Relaxed structures from a DFT study of interstitial O in a stack of amorphous SiO2 between W(110) electrodes with 1.8 more O per nm²

They can include metastable forms and reference structures, such as a clean host or a free molecule. Learned potentials proposed many of the starting structures, and made any amorphous part.

A periodic cell (O89Si42W80), relaxed in r2SCAN:
211
Lattice="10.3903 0 0 -0.9665 10.9352 0 -0.2517 0.1854 28.5245" pbc="T T T"
W 4.739 1.241 0.046
W 7.144 3.414 0.016
W 1.364 10.198 0.01
W 9.166 10.777 0.042
W 9.825 2.647 0.059
W 1.878 4.686 0.077
W 6.992 6.126 0.09
W 1.545 7.513 0.074
W 9.425 8.037 0.091
W 4.078 9.558 0.076
W 3.529 0.324 2.212
W 0.899 0.961 2.224
W 8.618 1.666 2.182
W 5.972 2.379 2.224
W 3.321 3.033 2.225
W 0.649 3.684 2.219
W 8.4 4.385 2.216
W 5.709 5.084 2.212
W 3.076 5.775 2.219
W 0.423 6.418 2.234
W 8.155 7.104 2.202
W 5.482 7.827 2.225
W 2.834 8.52 2.227
W 0.181 9.173 2.241
W 7.896 9.854 2.193
W 5.245 10.573 2.255
W 7.168 3.373 4.448
W 9.594 5.426 4.441
W 6.698 8.842 4.442
W 9.112 10.894 4.449
W 7.41 0.653 4.471
W 4.757 1.328 4.482
W 2.108 2.007 4.464
W 9.831 2.682 4.48
W 4.506 4.061 4.47
W 1.862 4.736 4.464
W 6.935 6.098 4.461
W 4.267 6.801 4.451
W 1.629 7.473 4.461
W 9.362 8.162 4.457
W 4.025 9.545 4.475
W 1.377 10.214 4.468
W 3.566 0.285 6.736
W 0.883 0.968 6.716
W 8.621 1.668 6.702
W 3.316 3.036 6.734
W 0.648 3.715 6.691
W 8.381 4.384 6.716
W 5.722 5.08 6.687
W 3.051 5.765 6.725
W 0.422 6.431 6.718
W 8.142 7.153 6.651
W 5.463 7.83 6.66
W 2.827 8.501 6.694
W 0.192 9.143 6.694
W 7.922 9.899 6.673
W 5.243 10.561 6.74
W 5.959 2.356 6.768
W 4.229 6.863 8.744
W 2.04 1.926 8.817
W 9.566 5.448 8.809
W 6.933 6.138 8.842
W 6.711 8.812 8.801
W 7.185 3.41 8.861
W 1.871 4.696 8.943
W 9.361 8.154 8.878
W 1.444 10.109 8.873
W 9.148 10.837 8.876
W 4.778 1.319 9.045
W 9.805 2.672 8.96
W 4.101 9.492 8.981
W 7.412 0.638 9.055
W 4.446 4.029 9.077
W 1.624 7.49 9.151
O 3.046 0.645 10.06
O 0.169 4.309 10.105
O 6.207 4.636 10.337
O 0.475 1.522 10.386
O 8.247 2.539 10.498
O 4.534 2.646 10.735
O 3.174 4.73 10.685
Si 7.565 7.804 10.945
Si 6.077 9.923 10.934
O 1.39 7.278 11.084
O 9.211 7.555 11.269
O 4.42 9.681 11.378
Si 6.918 5.579 11.543
Si 3.468 3.46 11.684
Si 0.753 1.894 11.974
O 6.929 8.927 12.019
O 2.119 2.71 12.092
Si 8.403 3.06 12.062
O 8.111 4.649 12.144
Si 0.206 7.521 12.15
O 9.901 2.742 12.545
O 5.789 5.88 12.654
O 0.871 0.57 12.847
O 0.227 8.975 12.813
Si 3.879 10.044 12.882
O 2.339 10.47 12.917
O 7.351 2.333 13.025
O 4.102 3.929 13.087
O 5.683 0.397 13.32
O 0.266 6.488 13.432
Si 0.82 10.32 13.419
Si 4.881 5.162 13.771
O 4.197 8.82 13.877
Si 6.796 1.247 14.072
O 3.892 6.245 14.406
O 7.98 0.274 14.595
Si 3.602 7.742 14.906
O 2.001 7.85 14.901
O 5.784 4.606 14.958
Si 0.669 6.93 14.957
O 0.694 10.324 15.029
O 6.099 1.993 15.327
O -0.438 7.926 15.573
Si 6.102 3.456 16.016
O 0.911 5.751 16.022
Si -0.149 9.434 16.091
Si 7.537 11.012 16.112
O 8.778 10.038 16.248
O 4.18 8.054 16.378
O 7.623 3.797 16.453
O 8.937 1.498 16.683
O -0.104 3.597 16.904
O 6.361 10.397 17.008
Si 8.825 2.999 17.178
O 5.01 3.455 17.208
Si 0.936 4.757 17.291
O 2.461 4.243 17.442
O 0.651 9.435 17.486
O 5.088 0.336 18.011
Si 4.165 7.87 17.982
Si 3.706 3.529 18.18
O 4.839 6.435 18.283
Si 5.496 10.472 18.338
O 2.64 8.036 18.54
O 3.225 2.054 18.629
O 8.422 3.007 18.724
O 0.417 5.361 18.718
O 5.1 8.957 18.736
Si 1.453 9.119 18.842
Si 4.036 0.775 19.171
O 4.174 4.307 19.53
O 2.066 10.488 19.453
O 7.203 0.292 19.576
O 6.734 4.985 19.557
Si 5.213 5.551 19.59
O 0.414 8.57 19.947
Si 7.795 3.819 19.957
Si 0.192 5.001 20.294
O 4.921 1.139 20.487
O 1.323 3.914 20.736
O 9.081 4.497 20.654
Si 6.516 1.168 20.777
O 7.042 2.701 20.848
O 4.963 6.475 20.877
O 0.391 6.298 21.207
Si 0.266 7.883 21.402
O 4.09 8.757 21.991
Si 5.085 7.472 22.134
O 9.234 8.272 22.064
O 6.866 0.493 22.201
Si 1.952 3.636 22.206
O 2.873 2.307 22.304
O 6.638 7.867 22.307
O 1.484 8.286 22.37
O 2.379 10.713 22.57
O 2.862 4.881 22.666
O 9.263 1.477 22.818
Si 2.748 9.171 22.818
Si 7.967 8.408 23.052
O 0.689 3.425 23.215
Si 8.062 0.476 23.279
Si 2.824 1.075 23.367
O 4.575 6.701 23.448
O 7.707 9.941 23.448
O 1.253 0.937 23.814
Si 0.067 2.045 23.778
Si 3.76 5.394 23.896
O 4.869 4.308 24.356
O 8.274 7.614 24.432
O 2.988 8.916 24.395
O 7.529 0.992 24.734
O 3.744 1.259 24.691
O 7.346 3.6 24.925
O 2.801 5.747 25.13
O 9.717 2.363 25.195
Si 6.066 4.451 25.424
Si 8.124 2.302 25.478
O 6.539 6.001 25.556
Si 7.898 6.858 25.797
Si 2.563 8.876 25.935
Si 3.376 1.038 26.295
O 1.568 7.619 26.309
O 1.812 10.301 26.301
O 1.926 1.864 26.429
O 9.1 5.935 26.363
Si 2.18 6.003 26.607
O 3.899 8.591 26.847
O 5.569 3.9 26.864
O 7.935 2.318 27.12
O 7.548 7.878 27.072
O 7.301 10.595 27.361
W 1.793 2.187 28.303
W 9.404 5.527 28.258
W 7.094 0.836 28.508
W 4.268 4.355 28.496
W 4.092 7.005 28.52
W 6.464 9.093 28.5

A periodic cell (O89Si42W80), relaxed in r2SCAN:
211
Lattice="10.3903 0 0 -0.9665 10.9352 0 -0.2517 0.1854 28.5245" pbc="T T T"
W 4.756 1.24 0.043
W 7.156 3.418 0.016
W 1.38 10.2 0.007
W 9.18 10.778 0.038
W 9.839 2.654 0.056
W 1.887 4.684 0.083
W 7.007 6.127 0.089
W 1.556 7.515 0.07
W 9.438 8.041 0.09
W 4.091 9.553 0.07
W 3.544 0.323 2.205
W 0.912 0.962 2.218
W 8.632 1.665 2.181
W 5.985 2.381 2.221
W 3.338 3.034 2.218
W 0.662 3.686 2.218
W 8.414 4.387 2.213
W 5.726 5.087 2.208
W 3.093 5.777 2.213
W 0.437 6.422 2.232
W 8.17 7.105 2.197
W 5.498 7.832 2.223
W 2.851 8.522 2.221
W 0.194 9.175 2.241
W 7.912 9.856 2.192
W 5.262 10.575 2.254
W 7.191 3.374 4.449
W 9.609 5.432 4.433
W 4.287 6.805 4.445
W 6.717 8.842 4.442
W 7.428 0.652 4.469
W 4.776 1.331 4.474
W 2.127 2.007 4.451
W 9.847 2.684 4.472
W 4.523 4.067 4.468
W 1.881 4.739 4.454
W 6.95 6.102 4.455
W 1.646 7.475 4.457
W 9.373 8.17 4.458
W 4.04 9.551 4.472
W 1.393 10.216 4.464
W 9.127 10.899 4.456
W 3.574 0.29 6.727
W 0.907 0.979 6.714
W 8.643 1.684 6.728
W 3.332 3.042 6.713
W 0.667 3.719 6.654
W 8.396 4.399 6.695
W 5.739 5.086 6.68
W 3.06 5.772 6.729
W 0.436 6.431 6.693
W 8.163 7.16 6.666
W 5.483 7.824 6.66
W 2.841 8.501 6.689
W 0.221 9.145 6.7
W 7.925 9.917 6.696
W 5.273 10.567 6.74
W 5.984 2.347 6.763
W 4.269 6.864 8.746
W 2.026 2.017 8.824
W 7.203 3.413 8.841
W 9.654 5.411 8.784
W 6.972 6.147 8.845
W 6.706 8.817 8.847
W 9.166 10.802 8.848
W 9.825 2.734 8.918
W 1.875 4.739 8.896
W 9.389 8.171 8.863
W 4.101 9.516 8.919
W 1.47 10.129 8.878
W 4.75 1.321 9.007
W 4.478 4.05 9.038
W 7.41 0.641 9.221
W 1.651 7.491 9.224
O 2.999 0.714 10.038
O 0.435 1.499 10.344
O 6.236 4.587 10.32
O 8.313 2.579 10.455
O 3.16 4.749 10.64
O 4.538 2.667 10.705
Si 7.648 7.717 10.917
O 7.435 0.254 11.14
Si 6.036 9.601 11.092
O 1.463 7.381 11.152
O 9.27 7.457 11.291
Si 6.963 5.528 11.503
O 4.42 9.559 11.538
Si 3.467 3.483 11.643
Si 0.764 1.877 11.927
O 2.135 2.684 12.031
Si 8.441 3.065 12.036
O 8.207 4.662 12.079
O 6.952 8.665 12.118
Si 0.236 7.533 12.196
O 9.95 2.778 12.492
O 5.894 5.811 12.663
O 0.832 0.575 12.832
O 0.139 8.982 12.866
Si 3.835 10.145 12.944
O 2.27 10.454 12.859
O 7.378 2.42 13.04
O 4.065 3.995 13.048
O 5.52 0.603 13.259
Si 0.776 10.33 13.422
O 0.334 6.503 13.476
Si 4.848 5.229 13.731
Si 6.714 1.333 14.026
O 4.181 9.077 14.094
O 3.887 6.43 14.164
O 7.807 0.256 14.556
Si 3.612 7.823 14.915
Si 0.691 6.971 15.006
O 2.01 7.91 14.972
O 0.695 10.358 15.033
O 5.576 4.716 15.053
O 6.051 2.101 15.289
O -0.441 7.957 15.598
Si 8.434 0.121 16.044
Si 6.025 3.535 16.029
O 0.939 5.786 16.061
Si -0.184 9.484 16.085
O 8.745 10.118 16.142
O 7.555 3.905 16.43
O 4.237 7.929 16.388
O 8.853 1.588 16.514
O -0.172 3.659 16.908
O 6.377 10.43 17.036
Si 8.748 3.054 17.118
O 4.987 3.449 17.267
Si 0.916 4.771 17.313
O 2.422 4.206 17.476
O 0.577 9.499 17.506
O 5.079 0.324 18.034
Si 4.152 7.84 17.992
Si 3.674 3.512 18.225
O 4.79 6.407 18.352
Si 5.49 10.459 18.351
O 2.608 8.056 18.478
O 3.204 2.031 18.663
O 8.328 2.965 18.662
O 0.418 5.386 18.739
O 5.094 8.936 18.722
Si 1.42 9.125 18.827
Si 4.025 0.755 19.196
O 2.052 10.468 19.472
O 7.19 0.247 19.611
O 4.135 4.281 19.584
O 6.703 4.952 19.58
Si 5.184 5.517 19.643
Si 7.768 3.775 19.932
O 0.402 8.535 19.93
Si 0.176 4.992 20.301
O 4.91 1.112 20.513
O 9.077 4.431 20.606
O 1.325 3.926 20.744
Si 6.505 1.136 20.799
O 7.041 2.664 20.85
O 4.968 6.44 20.936
O 0.32 6.283 21.237
Si 0.246 7.876 21.397
O 4.084 8.749 21.991
O 9.225 8.306 22.059
O 6.857 0.48 22.231
Si 1.957 3.64 22.21
Si 5.083 7.471 22.165
O 2.873 2.307 22.304
O 6.633 7.877 22.333
O 1.48 8.273 22.349
O 2.364 10.707 22.563
O 2.873 4.882 22.67
O 9.26 1.478 22.83
Si 2.735 9.164 22.809
Si 7.969 8.419 23.064
O 0.693 3.427 23.216
Si 8.061 0.478 23.3
Si 2.824 1.073 23.363
O 4.565 6.72 23.487
O 7.707 9.946 23.482
O 1.254 0.938 23.816
Si 0.07 2.048 23.781
Si 3.763 5.395 23.907
O 4.886 4.317 24.356
O 8.298 7.614 24.432
O 2.969 8.914 24.387
O 3.75 1.253 24.684
O 7.531 1.002 24.753
O 7.364 3.61 24.928
O 2.792 5.719 25.136
O 9.729 2.367 25.203
Si 6.082 4.46 25.424
Si 8.137 2.312 25.485
O 6.557 6.009 25.56
Si 7.918 6.863 25.799
Si 2.569 8.88 25.932
Si 3.387 1.042 26.291
O 1.585 7.617 26.313
O 1.818 10.305 26.303
O 1.94 1.871 26.428
O 9.12 5.939 26.361
Si 2.218 6.009 26.625
O 3.913 8.603 26.834
O 5.583 3.904 26.862
O 7.952 2.327 27.128
O 7.567 7.885 27.072
O 7.312 10.601 27.361
W 1.808 2.188 28.305
W 9.417 5.529 28.255
W 7.109 0.84 28.511
W 4.279 4.357 28.488
W 4.099 7.003 28.515
W 6.476 9.095 28.502

A periodic cell (O89Si42W80), relaxed in r2SCAN:
211
Lattice="10.3903 0 0 -0.9665 10.9352 0 -0.2517 0.1854 28.5245" pbc="T T T"
W 4.737 1.239 0.038
W 9.827 2.65 0.046
W 7.132 3.415 0.005
W 9.159 10.772 0.024
W 1.866 4.679 0.071
W 6.975 6.123 0.067
W 1.536 7.512 0.057
W 9.414 8.036 0.069
W 4.068 9.551 0.061
W 3.519 0.317 2.197
W 0.89 0.956 2.205
W 8.606 1.661 2.167
W 5.957 2.38 2.209
W 3.315 3.03 2.21
W 0.638 3.681 2.203
W 8.388 4.384 2.199
W 5.7 5.085 2.195
W 3.068 5.774 2.205
W 0.412 6.417 2.218
W 8.145 7.101 2.18
W 5.473 7.825 2.21
W 2.824 8.516 2.213
W 0.171 9.168 2.225
W 7.888 9.851 2.174
W 5.234 10.571 2.241
W 7.396 0.646 4.447
W 2.094 2.002 4.435
W 7.159 3.372 4.436
W 1.851 4.735 4.445
W 9.585 5.421 4.413
W 6.922 6.1 4.444
W 4.259 6.798 4.44
W 9.346 8.161 4.431
W 6.682 8.839 4.425
W 9.099 10.893 4.438
W 4.745 1.322 4.465
W 9.819 2.679 4.456
W 4.496 4.064 4.46
W 1.617 7.471 4.454
W 4.016 9.538 4.459
W 1.369 10.215 4.453
W 0.634 3.712 6.647
W 8.131 7.133 6.624
W 7.903 9.903 6.647
W 3.556 0.287 6.715
W 0.884 0.971 6.721
W 8.612 1.68 6.69
W 5.955 2.345 6.737
W 3.303 3.024 6.694
W 8.362 4.397 6.685
W 5.712 5.073 6.679
W 3.035 5.765 6.723
W 0.396 6.434 6.68
W 5.459 7.815 6.66
W 2.813 8.494 6.691
W 0.176 9.155 6.685
W 5.233 10.563 6.722
W 4.247 6.859 8.749
W 2.004 1.996 8.823
W 7.168 3.402 8.82
W 9.63 5.439 8.788
W 9.409 8.179 8.844
W 6.742 8.821 8.772
W 9.758 2.71 8.895
W 1.818 4.731 8.864
W 7.001 6.19 8.876
W 4.079 9.478 8.937
W 1.456 10.049 8.889
W 9.046 10.88 8.896
W 4.697 1.312 9.035
W 4.44 3.98 8.999
W 7.389 0.62 9.054
W 1.642 7.394 9.281
O 2.982 0.693 10.034
O -0.251 9.676 10.07
O 0.447 1.524 10.306
O 6.158 4.596 10.257
O 8.202 2.475 10.457
O 3.15 4.73 10.587
O 4.534 2.645 10.727
Si 7.664 7.782 10.937
Si 6.04 9.898 10.909
O 1.313 7.357 11.176
Si 6.898 5.523 11.446
O 4.413 9.672 11.4
Si 3.457 3.49 11.625
O 9.062 7.326 11.715
Si 0.758 1.883 11.902
O 6.912 8.887 11.949
O 2.12 2.703 12.016
Si 8.39 3.01 12.011
O 8.048 4.581 12.095
Si 0.157 7.501 12.315
O 9.929 2.792 12.418
O 5.813 5.896 12.581
O 0.844 0.577 12.803
O 2.292 10.454 12.846
Si 3.849 10.096 12.873
O 7.437 2.252 13.039
O 4.051 4.02 13.022
O 0.162 8.965 12.955
O 5.588 0.501 13.281
Si 0.795 10.344 13.419
O 0.414 6.48 13.575
Si 4.873 5.225 13.707
O 4.206 8.944 13.935
Si 6.757 1.235 14.077
O 3.922 6.353 14.32
O 7.843 0.168 14.629
O 5.731 4.635 14.913
Si 3.666 7.814 14.935
O 0.739 10.413 15.033
Si 0.751 6.993 15.082
O 2.072 7.929 15.056
O 6.096 2.041 15.312
O -0.379 7.996 15.645
Si 6.061 3.507 15.993
O 0.974 5.818 16.145
Si -0.103 9.526 16.107
Si 7.522 11.036 16.112
O 8.827 10.149 16.219
O 4.326 8.05 16.386
O 8.862 1.591 16.538
O 7.56 3.889 16.472
O -0.167 3.671 16.915
O 6.461 10.398 17.123
Si 8.764 3.053 17.15
O 4.962 3.479 17.177
Si 0.92 4.769 17.356
O 2.413 4.183 17.507
O 0.681 9.549 17.513
Si 4.213 7.863 17.986
O 5.144 0.311 18.067
Si 3.696 3.502 18.199
O 4.834 6.409 18.3
Si 5.547 10.446 18.417
O 2.667 8.056 18.474
O 3.257 2.014 18.643
O 8.372 2.968 18.702
O 0.409 5.376 18.776
O 5.143 8.924 18.784
Si 1.485 9.128 18.839
Si 4.073 0.751 19.211
O 4.181 4.277 19.545
O 2.116 10.457 19.513
O 6.734 4.961 19.57
Si 5.213 5.526 19.604
O 7.228 0.25 19.674
O 0.448 8.522 19.918
Si 7.788 3.786 19.958
Si 0.18 4.993 20.338
O 4.934 1.138 20.532
O 9.08 4.445 20.658
Si 6.522 1.156 20.838
O 1.326 3.918 20.764
O 7.054 2.684 20.879
O 4.969 6.456 20.889
O 0.337 6.288 21.263
Si 0.267 7.884 21.394
O 9.242 8.323 22.044
O 4.099 8.756 21.979
Si 5.097 7.474 22.13
Si 1.962 3.64 22.229
O 6.85 0.501 22.273
O 2.884 2.312 22.316
O 6.65 7.875 22.291
O 1.495 8.287 22.348
O 2.386 10.714 22.567
O 2.87 4.89 22.674
Si 2.755 9.171 22.805
O 9.268 1.47 22.851
Si 7.977 8.414 23.043
O 0.702 3.423 23.239
Si 8.069 0.471 23.322
Si 2.835 1.073 23.37
O 4.591 6.713 23.452
O 7.704 9.933 23.481
O 1.265 0.932 23.822
Si 0.08 2.042 23.799
Si 3.78 5.402 23.896
O 4.893 4.31 24.333
O 8.293 7.596 24.407
O 2.988 8.91 24.381
O 3.76 1.255 24.691
O 7.544 0.987 24.777
O 7.366 3.602 24.923
O 2.83 5.742 25.138
O 9.734 2.364 25.219
Si 6.08 4.451 25.412
Si 8.14 2.31 25.491
O 6.549 6.002 25.552
Si 7.91 6.859 25.782
Si 2.564 8.873 25.92
Si 3.379 1.036 26.291
O 1.574 7.614 26.299
O 1.814 10.298 26.291
O 1.93 1.862 26.421
O 9.109 5.939 26.354
Si 2.225 6.01 26.62
O 5.567 3.898 26.845
O 3.904 8.593 26.829
O 7.937 2.328 27.129
O 7.553 7.886 27.052
O 7.289 10.598 27.349
W 1.793 2.182 28.297
W 9.395 5.527 28.251
W 7.088 0.836 28.502
W 4.259 4.353 28.474
W 4.077 7.004 28.499
W 6.452 9.093 28.489
W 1.108 10.38 28.521

A periodic cell (O89Si42W80), relaxed in r2SCAN:
211
Lattice="10.3903 0 0 -0.9665 10.9352 0 -0.2517 0.1854 28.5245" pbc="T T T"
W 4.749 1.224 0.041
W 7.15 3.401 0.014
W 1.375 10.182 0.005
W 9.176 10.759 0.041
W 9.833 2.635 0.058
W 1.885 4.67 0.073
W 7.002 6.107 0.091
W 1.551 7.499 0.069
W 9.433 8.023 0.089
W 4.084 9.538 0.074
W 3.534 0.304 2.204
W 0.907 0.942 2.218
W 8.625 1.647 2.18
W 5.974 2.363 2.216
W 3.33 3.017 2.219
W 0.657 3.669 2.215
W 8.407 4.369 2.213
W 5.72 5.069 2.211
W 3.083 5.76 2.215
W 0.431 6.402 2.233
W 8.163 7.087 2.2
W 5.49 7.811 2.224
W 2.839 8.504 2.226
W 0.187 9.154 2.243
W 7.904 9.836 2.19
W 5.252 10.555 2.255
W 7.185 3.356 4.449
W 9.604 5.411 4.431
W 4.275 6.786 4.449
W 6.708 8.823 4.445
W 7.417 0.633 4.462
W 4.766 1.31 4.47
W 2.115 1.987 4.452
W 9.842 2.663 4.468
W 4.513 4.048 4.465
W 1.867 4.723 4.465
W 6.94 6.086 4.453
W 1.637 7.454 4.469
W 9.37 8.146 4.46
W 4.028 9.53 4.471
W 1.385 10.196 4.47
W 9.121 10.881 4.455
W 3.57 0.274 6.731
W 0.898 0.957 6.718
W 8.635 1.66 6.718
W 3.325 3.011 6.705
W 0.645 3.7 6.668
W 8.372 4.375 6.67
W 5.732 5.069 6.679
W 3.051 5.749 6.735
W 0.417 6.417 6.721
W 8.163 7.128 6.668
W 5.47 7.809 6.659
W 2.825 8.481 6.707
W 0.203 9.136 6.706
W 7.928 9.885 6.671
W 5.251 10.549 6.736
W 5.966 2.338 6.753
W 2.012 2.011 8.837
W 7.197 3.409 8.832
W 6.967 6.134 8.831
W 4.224 6.866 8.752
W 6.714 8.801 8.807
W 9.775 2.681 8.895
W 1.933 4.693 8.906
W 9.63 5.392 8.855
W 9.346 8.224 8.899
W 1.462 10.136 8.88
W 9.15 10.791 8.887
W 4.75 1.333 9.04
W 4.506 4.019 9.048
W 4.099 9.476 8.959
W 7.395 0.622 9.056
W 1.646 7.495 9.256
O 3.01 0.706 10.059
O 0.676 5.744 10.129
O 6.24 4.662 10.304
O 0.42 1.484 10.351
O 8.22 2.49 10.463
O 3.293 4.798 10.636
O 4.573 2.665 10.74
Si 6.06 9.903 10.934
Si 7.594 7.809 10.951
O 9.274 7.639 11.203
O 1.526 7.829 11.214
O 4.408 9.682 11.38
Si 6.922 5.597 11.541
Si 3.499 3.515 11.641
Si 0.76 1.942 11.913
O 2.106 2.794 11.941
Si 8.386 3.034 12.02
O 6.933 8.926 12.018
O 8.06 4.611 12.148
Si 0.23 7.72 12.165
O 9.927 2.846 12.426
O 5.752 5.902 12.606
O 0.906 0.719 12.914
O -0.013 9.113 12.937
Si 3.829 10.066 12.864
O 2.268 10.414 12.874
O 7.42 2.241 13.009
O 4.058 3.965 13.081
O 5.566 0.471 13.292
O 0.317 6.616 13.393
Si 0.772 10.397 13.464
Si 4.852 5.205 13.742
O 4.2 8.885 13.89
Si 6.746 1.224 14.056
O 3.879 6.301 14.378
O 7.839 0.161 14.602
O 5.769 4.651 14.918
Si 0.683 6.991 14.947
Si 3.614 7.794 14.909
O 2.016 7.914 14.944
O 0.733 10.399 15.078
O 6.105 2.042 15.294
O -0.416 7.972 15.599
Si 6.097 3.507 15.978
O 0.899 5.762 15.966
Si -0.136 9.487 16.107
Si 7.522 11.036 16.083
O 8.79 10.1 16.21
O 7.609 3.88 16.423
O 4.223 8.084 16.372
O 8.925 1.587 16.468
O -0.136 3.651 16.959
Si 8.79 3.028 17.121
O 6.444 10.463 17.113
O 5.004 3.49 17.168
Si 0.941 4.801 17.264
O 2.455 4.249 17.39
O 0.628 9.482 17.522
O 5.127 0.36 18.044
Si 4.181 7.895 17.975
Si 3.7 3.545 18.139
O 4.841 6.452 18.27
Si 5.523 10.49 18.4
O 2.651 8.075 18.514
O 3.233 2.066 18.591
O 8.314 2.906 18.65
O 0.491 5.443 18.697
O 5.121 8.965 18.746
Si 1.464 9.148 18.851
Si 4.047 0.806 19.175
O 4.159 4.32 19.494
O 6.727 4.963 19.514
O 2.083 10.514 19.461
Si 5.213 5.55 19.564
O 7.195 0.27 19.676
Si 7.783 3.784 19.892
O 0.447 8.581 19.966
Si 0.213 5.021 20.248
O 4.905 1.195 20.501
O 9.109 4.456 20.512
O 1.343 3.94 20.711
Si 6.494 1.193 20.826
O 7.057 2.714 20.862
O 4.976 6.462 20.863
O 0.331 6.296 21.208
Si 0.266 7.884 21.413
O 4.098 8.744 21.985
Si 5.093 7.457 22.123
O 9.244 8.308 22.077
Si 1.946 3.629 22.186
O 6.804 0.541 22.269
O 2.856 2.291 22.284
O 6.649 7.843 22.298
O 1.499 8.246 22.382
O 2.365 10.691 22.562
O 2.86 4.861 22.672
O 9.241 1.461 22.827
Si 2.754 9.152 22.817
Si 7.963 8.408 23.053
O 0.669 3.411 23.175
Si 8.033 0.476 23.307
Si 2.814 1.061 23.351
O 4.579 6.684 23.433
O 7.657 9.932 23.451
O 1.243 0.928 23.802
Si 0.057 2.037 23.764
Si 3.767 5.379 23.892
O 4.88 4.297 24.352
O 8.278 7.616 24.433
O 3.004 8.907 24.394
O 3.735 1.248 24.675
O 7.536 0.985 24.774
O 7.359 3.597 24.928
O 2.818 5.737 25.131
O 9.729 2.367 25.189
Si 6.075 4.446 25.422
Si 8.14 2.305 25.487
O 6.546 5.996 25.552
Si 7.905 6.853 25.796
Si 2.574 8.865 25.932
Si 3.38 1.028 26.283
O 1.58 7.607 26.306
O 1.82 10.289 26.297
O 1.929 1.849 26.425
O 9.109 5.931 26.359
Si 2.204 5.996 26.611
O 3.909 8.579 26.844
O 5.577 3.892 26.861
O 7.953 2.317 27.128
O 7.553 7.867 27.076
O 7.304 10.583 27.362
W 1.801 2.171 28.299
W 9.412 5.513 28.254
W 7.104 0.823 28.508
W 4.269 4.338 28.488
W 4.093 6.985 28.521
W 6.469 9.08 28.506
